Relaxed structures: Pnma ScAlO3(100) on F-43m GaAs(110)

2 cells of ScAlO3(100) on 3 of GaAs(110), with [010] along [1-1-2]; the film is strained by −0.7% and −3.7% in the plane and +1.7% along its normal. The learned potential PET-MAD placed the film on the substrate, for up to three pairs of terminations. DFT then relaxed up to 6 Å on each side of the interface, with the rest of the substrate held and the rest of the film rigid, and the same atoms of each slab alone.

The strained slab of Pnma ScAlO3(100) alone (28 Al, 84 O and 28 Sc atoms), relaxed in r2SCAN+rVV10:
140
Lattice="3.9949 5.6497 0 -7.9899 5.6497 0 0 0 30.72" pbc="T T F"
O -0.67 2.983 6.555
O 1.142 5.545 6.555
O -4.665 5.809 6.556
O -2.852 8.37 6.554
O 2.033 2.994 7.035
O -1.962 5.819 7.035
Sc -2.296 1.817 7.103
Sc -6.29 4.642 7.104
O -0.649 0.653 7.418
O -4.643 3.478 7.417
Al 0.578 2.04 7.496
Al 2.447 4.684 7.495
Al -3.417 4.865 7.496
Al -1.547 7.509 7.495
Sc -0.402 4.715 7.611
Sc -4.396 7.542 7.611
O -2.407 3.529 8.417
O -6.403 6.353 8.417
O 0.048 7.002 8.417
O -3.947 9.826 8.417
O 0.09 2.719 9.096
O 1.644 4.917 9.095
O -3.905 5.543 9.096
O -2.352 7.742 9.095
Sc -0.284 0.395 9.641
Sc -4.279 3.22 9.641
O -0.885 5.057 9.782
O -4.88 7.881 9.782
Al -1.389 3.321 10.037
Al -5.384 6.146 10.037
Al 0.583 6.111 10.037
Al -3.411 8.936 10.037
O -1.922 1.553 10.222
O -5.917 4.378 10.222
Sc 1.536 3.346 10.479
Sc -2.459 6.17 10.479
O -2.871 3.837 11.079
O -6.866 6.662 11.079
O -0.399 7.337 11.078
O -4.394 10.161 11.078
O -0.406 3.098 11.684
O 1.118 5.261 11.685
O -4.401 5.923 11.684
O -2.877 8.086 11.685
Sc -2.465 1.938 12.3
Sc -6.459 4.763 12.3
O 2.082 2.959 12.476
O -1.913 5.784 12.476
Al 0.604 1.884 12.705
Al -3.391 4.709 12.705
Al 2.603 4.708 12.705
Al -1.392 7.533 12.705
O -0.875 0.808 12.933
O -4.87 3.633 12.933
Sc -0.32 4.658 13.106
Sc -4.315 7.483 13.106
O -2.38 3.495 13.724
O -6.375 6.32 13.724
O 0.094 6.981 13.723
O -3.901 9.805 13.723
O 0.093 2.744 14.34
O 1.615 4.906 14.339
O -3.901 5.569 14.34
O -2.38 7.731 14.339
Sc -0.319 0.419 14.957
Sc -4.314 3.244 14.957
O -0.874 5.046 15.131
O -4.869 7.87 15.131
Al -1.392 3.295 15.358
Al -5.386 6.12 15.358
Al 0.605 6.121 15.358
Al -3.39 8.946 15.358
O -1.911 1.546 15.588
O -5.906 4.371 15.588
Sc 1.53 3.349 15.764
Sc -2.465 6.174 15.764
O -2.877 3.849 16.378
O -6.872 6.674 16.378
O -0.404 7.335 16.379
O -4.399 10.16 16.379
O -0.406 3.098 16.996
O 1.118 5.261 16.996
O -4.401 5.923 16.996
O -2.877 8.086 16.996
Sc -2.465 1.938 17.611
Sc -6.459 4.763 17.611
O 2.082 2.959 17.787
O -1.913 5.784 17.787
Al 0.604 1.884 18.016
Al -3.391 4.709 18.016
Al 2.603 4.708 18.016
Al -1.392 7.533 18.016
O -0.875 0.808 18.244
O -4.87 3.633 18.244
Sc -0.32 4.658 18.417
Sc -4.315 7.483 18.417
O -2.38 3.495 19.036
O -6.375 6.32 19.036
O 0.094 6.981 19.034
O -3.901 9.805 19.034
O 0.086 2.758 19.635
O 1.608 4.904 19.635
O -3.909 5.582 19.635
O -2.387 7.729 19.635
Sc -0.324 0.421 20.241
Sc -4.319 3.246 20.241
O -0.862 5.038 20.491
O -4.857 7.863 20.491
Al -1.394 3.271 20.676
Al -5.389 6.095 20.676
Al 0.628 6.13 20.676
Al -3.367 8.954 20.676
O -1.898 1.534 20.932
O -5.893 4.359 20.932
Sc 1.493 3.374 21.07
Sc -2.502 6.199 21.07
O -2.874 3.871 21.619
O -6.869 6.696 21.619
O -0.432 7.324 21.617
O -4.427 10.149 21.617
O -0.374 3.063 22.301
O 1.163 5.235 22.298
O -4.369 5.888 22.301
O -2.831 8.06 22.298
Sc -2.376 1.876 23.103
Sc -6.371 4.701 23.103
Al 0.638 1.726 23.219
Al -3.357 4.551 23.219
Al 2.762 4.729 23.217
Al -1.233 7.554 23.217
O 1.868 3.109 23.295
O -2.127 5.934 23.295
Sc -0.49 4.776 23.601
Sc -4.485 7.601 23.601
O -0.824 0.774 23.679
O -4.819 3.599 23.679
O -2.115 3.602 24.171
O -6.11 6.427 24.171
O 0.077 6.699 24.167
O -3.918 9.524 24.167
